Relaxed structures: P63/mcm Hf5Ge3(10-10) on Cmce BaB2Se6(001)

2 cells of Hf5Ge3(10-10) on 2 of BaB2Se6(001), with [1-210] along [010]; the film is strained by +2.5% and −2.9% in the plane and +0.9% along its normal. The learned potential PET-MAD placed the film on the substrate, for up to three pairs of terminations. DFT then relaxed up to 6 Å on each side of the interface, with the rest of the substrate held and the rest of the film rigid, and the same atoms of each slab alone.

The interface (16 B, 8 Ba, 24 Ge, 40 Hf and 48 Se atoms), relaxed in r2SCAN+rVV10:
136
Lattice="-4.3375 6.3585 0 -9.3212 -6.3585 0 0 0 48" pbc="T T F"
Se -5.186 -2.417 7.421
Se -2.694 3.942 7.421
Se -8.896 -3.186 7.781
Se -9.944 0.757 7.787
Se -3.114 0.757 7.787
Se -6.405 3.172 7.781
B -5.754 -3.843 8.79
B -10.48 -2.409 8.788
B -3.65 -2.409 8.788
B -3.262 2.515 8.79
Ba -6.852 0.021 9.156
Ba -0.023 0.021 9.156
Se -7.522 -3.446 9.71
Se -10.211 -0.619 9.714
Se -3.382 -0.619 9.714
Se -5.031 2.913 9.71
Se -8.679 2.708 10.317
Se -1.85 2.708 10.317
Se -6.39 -0.644 12.548
Se -3.898 5.715 12.548
Se -8.173 -3.853 13.012
Se -9.581 -0.155 13.012
Se -2.752 -0.155 13.012
Se -5.681 2.506 13.012
B -8.262 -5.636 13.986
Ba -4.661 -3.179 13.986
B -7.888 -0.722 13.986
B -1.059 -0.723 13.986
B -5.77 0.723 13.986
Ba -2.169 3.179 13.986
Se -7.978 -2.506 14.96
Se -10.907 0.155 14.96
Se -4.077 0.155 14.96
Se -5.486 3.853 14.96
Se -7.269 0.644 15.425
Se -0.439 0.644 15.425
Se -5.1 -2.535 17.697
Se -2.608 3.823 17.697
Se -8.738 -3.025 18.161
Se -10.146 0.674 18.161
Se -3.317 0.673 18.161
Se -6.246 3.334 18.161
B -5.72 -3.902 19.136
B -10.431 -2.457 19.136
B -3.602 -2.457 19.136
Ba -6.829 0 19.136
Ba 0 0 19.136
B -3.228 2.457 19.136
Se -7.413 -3.334 20.11
Se -10.342 -0.673 20.11
Se -3.512 -0.673 20.11
Se -4.921 3.025 20.11
Se -8.559 2.535 20.574
Se -1.73 2.535 20.574
Se -9.043 -2.082 23.035
B -8.561 -0.151 23.439
Se -6.613 0.032 23.362
Se -10.059 1.005 23.463
Ba -4.244 -2.565 23.743
Se -5.461 3.436 23.708
Se -3.641 0.69 23.881
Se -9.807 -4.843 24.361
B -5.489 1.557 24.422
B -9.3 -2.932 24.722
Ba -12.166 -1.002 25.01
B -2.346 1.501 25.011
Se -6.175 1.45 26.425
Se -8.972 -2.206 26.499
Se -2.81 2.59 26.535
Se -4.734 -1.881 26.845
Se -10.554 1.413 26.843
Se -5.632 4.966 26.897
Hf -4.814 2.885 28.353
Hf -10.387 -3.38 28.498
Hf -5.864 -0.265 28.507
Hf -9.331 -0.174 28.532
Hf -5.403 -3.394 28.943
Hf -3.093 -1.757 28.927
Hf -7.707 -4.962 28.979
Hf -0.743 -0.172 29.075
Ge -11.896 -1.347 29.384
Ge -3.245 0.921 29.435
Ge -7.29 1.864 29.445
Ge -7.827 -2.236 29.469
Ge -5.07 -1.352 30.92
Ge -10.065 0.961 30.931
Ge -5.416 4.106 30.893
Ge -9.701 -4.508 30.963
Hf -9.89 -1.787 31.343
Hf -5.248 1.389 31.334
Hf -2.906 2.978 31.298
Hf -7.571 -0.19 31.354
Hf -7.101 -3.366 31.944
Hf -12.682 -0.222 31.894
Hf -2.435 -0.197 31.938
Hf -8.032 2.984 31.944
Hf -9.961 -4.194 33.63
Ge -11.541 -1.892 33.631
Ge -8.258 -1.683 33.629
Hf -5.301 -1.015 33.63
Hf -9.839 0.618 33.63
Ge -6.881 1.288 33.631
Ge -3.598 1.496 33.629
Hf -5.179 3.797 33.63
Hf -7.117 -3.361 35.383
Hf -12.684 -0.215 35.385
Hf -2.456 -0.182 35.383
Hf -8.023 2.965 35.385
Hf -9.9 -1.79 35.916
Hf -7.572 -0.199 35.919
Hf -5.24 1.389 35.916
Hf -2.911 2.98 35.919
Ge -9.743 -4.521 36.343
Ge -5.083 -1.342 36.343
Ge -10.059 0.942 36.343
Ge -5.398 4.121 36.343
Ge -7.891 -2.224 37.836
Ge -11.906 -1.349 37.836
Ge -3.23 0.955 37.836
Ge -7.245 1.83 37.836
Hf -7.735 -4.967 38.263
Hf -5.404 -3.379 38.268
Hf -3.074 -1.788 38.263
Hf -0.743 -0.2 38.268
Hf -10.524 -3.387 38.87
Hf -9.285 -0.193 38.87
Hf -5.863 -0.207 38.87
Hf -4.624 2.986 38.87
Hf -7.614 -2.638 40.461
Hf -12.189 -0.939 40.46
Hf -2.953 0.541 40.461
Hf -7.529 2.24 40.46
Ge -9.383 -5.037 40.589
Ge -4.723 -1.858 40.589
Ge -10.414 1.463 40.593
Ge -5.753 4.643 40.593

The strained slab of P63/mcm Hf5Ge3(10-10) alone (24 Ge and 40 Hf atoms), relaxed in r2SCAN+rVV10:
64
Lattice="-4.3375 6.3585 0 -9.3212 -6.3585 0 0 0 25.6" pbc="T T F"
Hf -10.337 -3.501 6.839
Hf -5.676 -0.322 6.839
Hf -9.275 -0.051 6.84
Hf -4.614 3.128 6.84
Hf -7.638 -4.955 7.319
Hf -5.307 -3.366 7.319
Ge -7.804 -2.209 7.281
Hf -2.977 -1.776 7.319
Ge -11.808 -1.343 7.281
Hf -0.646 -0.186 7.319
Ge -3.143 0.971 7.281
Ge -7.147 1.836 7.282
Ge -9.636 -4.529 9.219
Ge -4.975 -1.349 9.219
Ge -9.977 0.977 9.219
Ge -5.316 4.156 9.219
Hf -9.806 -1.776 9.479
Hf -7.476 -0.186 9.476
Hf -5.146 1.404 9.479
Hf -2.815 2.994 9.476
Hf -7.057 -3.302 10.043
Hf -12.556 -0.249 10.043
Hf -2.396 -0.123 10.043
Hf -7.895 2.93 10.043
Hf -9.867 -4.182 11.841
Ge -11.447 -1.879 11.842
Ge -8.164 -1.67 11.84
Hf -5.207 -1.003 11.841
Hf -9.745 0.631 11.841
Ge -6.787 1.3 11.842
Ge -3.504 1.509 11.84
Hf -5.085 3.81 11.841
Hf -7.023 -3.349 13.594
Hf -12.59 -0.202 13.596
Hf -2.362 -0.169 13.594
Hf -7.929 2.977 13.596
Hf -9.807 -1.778 14.127
Hf -7.478 -0.186 14.13
Hf -5.146 1.402 14.127
Hf -2.817 2.993 14.13
Ge -9.649 -4.508 14.554
Ge -4.989 -1.329 14.554
Ge -9.965 0.955 14.554
Ge -5.304 4.134 14.554
Ge -7.797 -2.212 16.047
Ge -11.812 -1.337 16.047
Ge -3.136 0.967 16.047
Ge -7.151 1.843 16.047
Hf -7.641 -4.955 16.474
Hf -5.31 -3.367 16.479
Hf -2.98 -1.776 16.474
Hf -0.649 -0.188 16.479
Hf -10.43 -3.374 17.081
Hf -9.191 -0.181 17.081
Hf -5.769 -0.195 17.081
Hf -4.53 2.998 17.081
Hf -7.519 -2.626 18.672
Hf -12.095 -0.927 18.671
Hf -2.859 0.553 18.672
Hf -7.434 2.253 18.671
Ge -9.289 -5.025 18.8
Ge -4.629 -1.846 18.8
Ge -10.32 1.476 18.803
Ge -5.659 4.655 18.803

The interface (16 B, 8 Ba, 24 Ge, 40 Hf and 48 Se atoms), relaxed in r2SCAN+rVV10:
136
Lattice="-4.3375 6.3585 0 -9.3212 -6.3585 0 0 0 46.08" pbc="T T F"
Se -5.186 -2.417 6.882
Se -2.694 3.942 6.882
Se -8.896 -3.186 7.242
Se -9.944 0.757 7.247
Se -3.114 0.757 7.247
Se -6.405 3.172 7.242
B -10.48 -2.409 8.249
B -3.65 -2.409 8.249
B -5.754 -3.843 8.251
B -3.262 2.515 8.251
Ba -6.852 0.021 8.616
Ba -0.023 0.021 8.616
Se -7.522 -3.446 9.17
Se -10.211 -0.619 9.174
Se -3.382 -0.619 9.174
Se -5.031 2.913 9.17
Se -8.679 2.708 9.778
Se -1.85 2.708 9.778
Se -6.39 -0.644 12.008
Se -3.898 5.715 12.008
Se -8.173 -3.853 12.473
Se -9.581 -0.155 12.473
Se -2.752 -0.155 12.473
Se -5.681 2.506 12.473
B -8.262 -5.636 13.447
Ba -4.661 -3.179 13.447
B -7.888 -0.722 13.447
B -1.059 -0.723 13.447
B -5.77 0.723 13.447
Ba -2.169 3.179 13.447
Se -7.978 -2.506 14.421
Se -10.907 0.155 14.421
Se -4.077 0.155 14.421
Se -5.486 3.853 14.421
Se -7.269 0.644 14.885
Se -0.439 0.644 14.885
Se -5.1 -2.535 17.158
Se -2.608 3.823 17.158
Se -8.738 -3.025 17.622
Se -10.146 0.674 17.622
Se -3.317 0.673 17.622
Se -6.246 3.334 17.622
B -5.72 -3.902 18.596
B -10.431 -2.457 18.596
B -3.602 -2.457 18.596
Ba -6.829 0 18.596
Ba 0 0 18.596
B -3.228 2.457 18.596
Se -7.413 -3.334 19.57
Se -10.342 -0.673 19.57
Se -3.512 -0.673 19.57
Se -4.921 3.025 19.57
Se -8.559 2.535 20.034
Se -1.73 2.535 20.034
Se -12.756 0.24 22.426
Se -6.312 -1.146 22.556
Se -9.782 -1.53 22.723
Se -6.442 2.091 22.846
Se -2.765 -1.099 22.948
Ba -9.854 1.672 22.88
B -8.044 -1.682 23.558
Ba -1.467 1.938 23.71
B -6.114 0.381 23.914
B -7.196 3.603 23.854
B -12.61 -0.654 24.088
Se -3.807 3.9 24.459
Se -7.791 -3.364 24.634
Se -4.356 0.591 25.026
Se -7.667 -0.11 25.151
Se -8.434 3.362 25.409
Se -12.063 0.244 25.983
Se -5.773 5.076 26.94
Hf -8.284 -3.747 27.146
Hf -3.341 4.17 27.078
Hf -3.949 -0.905 27.181
Hf -8.266 1.362 27.237
Ge -5.287 1.652 27.189
Ge -1.82 2.016 27.244
Ge -9.816 -1.538 27.294
Ge -6.743 -1.246 27.328
Hf -10.996 0.294 28.892
Hf -5.551 -2.94 29.021
Hf -0.837 0.308 29.009
Hf -6.384 3.377 28.962
Hf -3.585 1.811 29.4
Hf -8.289 -1.289 29.546
Hf -5.947 0.256 29.495
Hf -10.608 -2.885 29.589
Ge -8.116 -4.059 29.915
Ge -3.474 -0.908 29.946
Ge -3.779 4.561 29.888
Ge -8.411 1.423 29.98
Ge -10.278 -0.848 31.448
Ge -1.629 1.401 31.448
Ge -5.601 2.298 31.423
Ge -6.262 -1.763 31.463
Hf -5.772 5.025 31.842
Hf -12.776 0.257 31.851
Hf -10.454 1.863 31.872
Hf -8.109 3.443 31.882
Hf -8.892 -2.93 32.395
Hf -4.232 0.249 32.395
Hf -7.663 0.281 32.396
Hf -3.003 3.46 32.396
Ge -8.804 1.959 34.15
Ge -4.144 5.139 34.15
Ge -7.75 -4.608 34.152
Hf -6.048 -2.098 34.151
Ge -3.089 -1.429 34.152
Hf -10.507 -0.552 34.151
Hf -1.387 1.081 34.151
Hf -5.847 2.627 34.151
Hf -8.88 -2.961 35.917
Hf -4.219 0.219 35.917
Hf -7.69 0.305 35.914
Hf -3.029 3.484 35.914
Hf -12.783 0.265 36.508
Hf -10.451 1.852 36.505
Hf -8.122 3.445 36.508
Hf -5.791 5.031 36.505
Ge -6.287 -1.752 36.788
Ge -10.28 -0.904 36.791
Ge -1.627 1.427 36.788
Ge -5.62 2.275 36.791
Ge -8.11 -4.072 38.573
Ge -3.449 -0.893 38.573
Ge -8.447 1.423 38.568
Ge -3.787 4.602 38.568
Hf -10.611 -2.921 38.746
Hf -8.284 -1.325 38.743
Hf -5.95 0.259 38.746
Hf -3.623 1.854 38.743
Hf -5.578 -2.774 39.191
Hf -10.982 0.125 39.194
Hf -0.918 0.406 39.191
Hf -6.321 3.304 39.194

The strained slab of P63/mcm Hf5Ge3(10-10) alone (24 Ge and 40 Hf atoms), relaxed in r2SCAN+rVV10:
64
Lattice="-4.3375 6.3585 0 -9.3212 -6.3585 0 0 0 25.6" pbc="T T F"
Ge -9.878 -1.424 6.776
Ge -6.607 -1.213 6.778
Ge -5.217 1.756 6.777
Ge -1.947 1.967 6.777
Hf -8.333 -3.689 6.969
Hf -3.673 -0.51 6.969
Hf -8.152 1.053 6.969
Hf -3.492 4.232 6.969
Hf -5.454 -2.905 8.521
Hf -11.032 0.268 8.521
Hf -0.793 0.274 8.521
Hf -6.371 3.447 8.521
Hf -10.573 -2.908 9.117
Hf -8.243 -1.318 9.117
Hf -5.912 0.271 9.118
Hf -3.582 1.861 9.117
Ge -8.079 -4.06 9.577
Ge -3.418 -0.881 9.577
Ge -8.406 1.424 9.578
Ge -3.746 4.603 9.578
Ge -6.231 -1.766 11.038
Ge -10.254 -0.87 11.038
Ge -1.57 1.414 11.038
Ge -5.593 2.309 11.038
Hf -12.742 0.271 11.481
Hf -10.412 1.861 11.483
Hf -8.081 3.451 11.481
Hf -5.751 5.04 11.483
Hf -8.857 -2.924 12.004
Hf -7.628 0.287 12.005
Hf -4.196 0.255 12.004
Hf -2.967 3.466 12.005
Ge -7.715 -4.602 13.761
Hf -6.013 -2.092 13.76
Ge -3.054 -1.423 13.761
Hf -10.472 -0.546 13.76
Hf -1.352 1.087 13.76
Ge -8.769 1.966 13.76
Hf -5.811 2.634 13.76
Ge -4.109 5.145 13.76
Hf -8.845 -2.955 15.526
Hf -4.184 0.225 15.526
Hf -7.655 0.311 15.524
Hf -2.994 3.49 15.524
Hf -12.747 0.272 16.117
Hf -10.416 1.858 16.114
Hf -8.087 3.451 16.117
Hf -5.756 5.037 16.114
Ge -6.252 -1.746 16.398
Ge -10.245 -0.898 16.401
Ge -1.592 1.433 16.398
Ge -5.585 2.281 16.401
Ge -8.075 -4.066 18.183
Ge -3.414 -0.887 18.183
Ge -8.412 1.429 18.178
Ge -3.751 4.608 18.178
Hf -10.575 -2.914 18.356
Hf -8.249 -1.319 18.352
Hf -5.915 0.265 18.356
Hf -3.588 1.86 18.352
Hf -5.543 -2.768 18.801
Hf -10.947 0.131 18.803
Hf -0.883 0.412 18.801
Hf -6.286 3.31 18.803

The interface (16 B, 8 Ba, 24 Ge, 40 Hf and 48 Se atoms), relaxed in r2SCAN+rVV10:
136
Lattice="-4.3375 6.3585 0 -9.3212 -6.3585 0 0 0 46.08" pbc="T T F"
Se -5.186 -2.417 6.555
Se -2.694 3.942 6.555
Se -8.896 -3.186 6.915
Se -9.944 0.757 6.921
Se -3.114 0.757 6.921
Se -6.405 3.172 6.915
B -5.754 -3.843 7.924
B -10.48 -2.409 7.922
B -3.65 -2.409 7.922
B -3.262 2.515 7.924
Ba -6.852 0.021 8.29
Ba -0.023 0.021 8.29
Se -7.522 -3.446 8.844
Se -10.211 -0.619 8.847
Se -3.382 -0.619 8.847
Se -5.031 2.913 8.844
Se -8.679 2.708 9.451
Se -1.85 2.708 9.451
Se -6.39 -0.644 11.682
Se -3.898 5.715 11.682
Se -8.173 -3.853 12.146
Se -9.581 -0.155 12.146
Se -2.752 -0.155 12.146
Se -5.681 2.506 12.146
B -8.262 -5.636 13.12
Ba -4.661 -3.179 13.12
B -7.888 -0.722 13.12
B -1.059 -0.723 13.12
B -5.77 0.723 13.12
Ba -2.169 3.179 13.12
Se -7.978 -2.506 14.094
Se -10.907 0.155 14.094
Se -4.077 0.155 14.094
Se -5.486 3.853 14.094
Se -7.269 0.644 14.559
Se -0.439 0.644 14.559
Se -5.1 -2.535 16.831
Se -2.608 3.823 16.831
Se -8.738 -3.025 17.295
Se -10.146 0.674 17.295
Se -3.317 0.673 17.295
Se -6.246 3.334 17.295
B -5.72 -3.902 18.269
B -10.431 -2.457 18.269
B -3.602 -2.457 18.269
Ba -6.829 0 18.269
Ba 0 0 18.269
B -3.228 2.457 18.269
Se -7.413 -3.334 19.244
Se -10.342 -0.673 19.244
Se -3.512 -0.673 19.244
Se -4.921 3.025 19.244
Se -8.559 2.535 19.708
Se -1.73 2.535 19.708
Se -13.298 -0.484 21.584
Se -6.67 -0.381 22.034
Se -7.047 4.444 22.343
Se -4.135 1.796 22.494
Se -8.133 -3.518 22.565
B -1.319 -0.75 22.68
B -8.932 -5.215 22.757
Se -9.925 0.408 22.995
Ba -11.126 -2.555 23.118
B -5.676 0.989 23.065
B -8.09 0.255 23.268
Ba -5.271 -2.885 23.948
Se -1.004 0.675 24.065
Se -7.012 1.354 24.612
Se -4.542 3.362 25.343
Se -3.695 0.045 25.661
Se -7.903 -1.861 25.787
Se -11.691 -0.704 25.927
Ge -9.874 1.474 27.144
Ge -9.793 -4.155 27.181
Ge -5.06 -1.019 27.305
Hf -5.077 1.755 27.333
Ge -5.426 4.574 27.255
Hf -7.472 0.315 27.441
Hf -9.761 -1.34 27.51
Hf -2.837 3.457 27.542
Hf -7.06 -2.982 28.023
Hf -2.363 0.322 27.99
Hf -12.58 0.31 28.145
Hf -7.93 3.353 28.252
Ge -11.392 -1.442 29.828
Ge -8.092 -1.236 29.81
Ge -6.695 1.658 29.835
Ge -3.489 1.905 29.815
Hf -9.802 -3.756 29.888
Hf -5.118 -0.624 29.901
Hf -9.703 1.075 29.862
Hf -5.001 4.223 29.886
Hf -6.965 -2.937 31.59
Hf -12.535 0.185 31.622
Hf -2.292 0.24 31.585
Hf -7.851 3.362 31.61
Hf -9.744 -1.379 32.148
Hf -5.083 1.801 32.148
Hf -7.414 0.212 32.15
Hf -2.753 3.391 32.15
Ge -9.582 -4.113 32.557
Ge -4.921 -0.934 32.557
Ge -9.906 1.357 32.555
Ge -5.246 4.536 32.555
Ge -7.736 -1.82 34.071
Ge -11.752 -0.934 34.07
Ge -3.075 1.359 34.071
Ge -7.091 2.246 34.07
Hf -7.576 -4.557 34.478
Hf -5.246 -2.968 34.478
Hf -2.916 -1.377 34.478
Hf -0.585 0.211 34.478
Hf -10.358 -2.989 35.01
Hf -9.131 0.235 35.012
Hf -5.697 0.19 35.01
Hf -4.47 3.415 35.012
Ge -9.227 -4.64 36.782
Hf -7.54 -2.112 36.761
Ge -4.566 -1.461 36.782
Hf -11.95 -0.639 36.763
Hf -2.879 1.067 36.761
Ge -10.261 1.886 36.786
Hf -7.289 2.54 36.763
Ge -5.6 5.065 36.786
Hf -10.365 -2.99 38.593
Hf -9.145 0.225 38.6
Hf -5.704 0.189 38.593
Hf -4.484 3.404 38.6
Hf -7.583 -4.557 39.065
Hf -5.253 -2.964 39.065
Hf -2.922 -1.378 39.065
Hf -0.593 0.215 39.065
Ge -7.726 -1.841 39.54
Ge -11.773 -0.915 39.54
Ge -3.066 1.338 39.54
Ge -7.113 2.264 39.54

The strained slab of P63/mcm Hf5Ge3(10-10) alone (24 Ge and 40 Hf atoms), relaxed in r2SCAN+rVV10:
64
Lattice="-4.3375 6.3585 0 -9.3212 -6.3585 0 0 0 25.6" pbc="T T F"
Ge -9.599 -4.066 6.57
Ge -4.938 -0.887 6.57
Ge -9.873 1.343 6.57
Ge -5.213 4.522 6.57
Hf -9.736 -1.362 7.024
Hf -7.406 0.228 7.023
Hf -5.076 1.818 7.024
Hf -2.745 3.407 7.023
Hf -6.942 -2.956 7.535
Hf -12.531 0.232 7.535
Hf -2.281 0.223 7.535
Hf -7.871 3.411 7.535
Hf -9.775 -3.806 9.329
Ge -11.38 -1.457 9.299
Ge -8.093 -1.267 9.299
Hf -5.115 -0.626 9.329
Hf -9.698 1.082 9.329
Ge -6.72 1.722 9.299
Ge -3.432 1.913 9.299
Hf -5.037 4.261 9.329
Hf -6.96 -2.926 11.081
Hf -12.513 0.203 11.08
Hf -2.3 0.254 11.081
Hf -7.852 3.382 11.08
Hf -9.736 -1.362 11.605
Hf -7.406 0.228 11.608
Hf -5.076 1.817 11.605
Hf -2.746 3.407 11.608
Ge -9.574 -4.097 12.014
Ge -4.914 -0.917 12.014
Ge -9.899 1.374 12.013
Ge -5.238 4.553 12.013
Ge -7.729 -1.804 13.528
Ge -11.744 -0.917 13.528
Ge -3.068 1.376 13.528
Ge -7.084 2.262 13.528
Hf -7.569 -4.54 13.936
Hf -5.238 -2.951 13.935
Hf -2.908 -1.361 13.936
Hf -0.578 0.228 13.935
Hf -10.351 -2.973 14.467
Hf -5.69 0.207 14.467
Hf -9.123 0.252 14.469
Hf -4.463 3.431 14.469
Ge -9.219 -4.624 16.239
Hf -7.532 -2.095 16.219
Ge -4.559 -1.444 16.239
Hf -11.942 -0.623 16.22
Hf -2.872 1.084 16.219
Ge -10.253 1.902 16.244
Hf -7.282 2.557 16.22
Ge -5.593 5.082 16.244
Hf -10.357 -2.974 18.05
Hf -5.697 0.206 18.05
Hf -9.137 0.241 18.057
Hf -4.477 3.42 18.057
Hf -7.575 -4.541 18.523
Hf -5.246 -2.948 18.522
Hf -2.915 -1.361 18.523
Hf -0.585 0.231 18.522
Ge -7.719 -1.825 18.997
Ge -11.766 -0.899 18.997
Ge -3.058 1.355 18.997
Ge -7.105 2.28 18.997
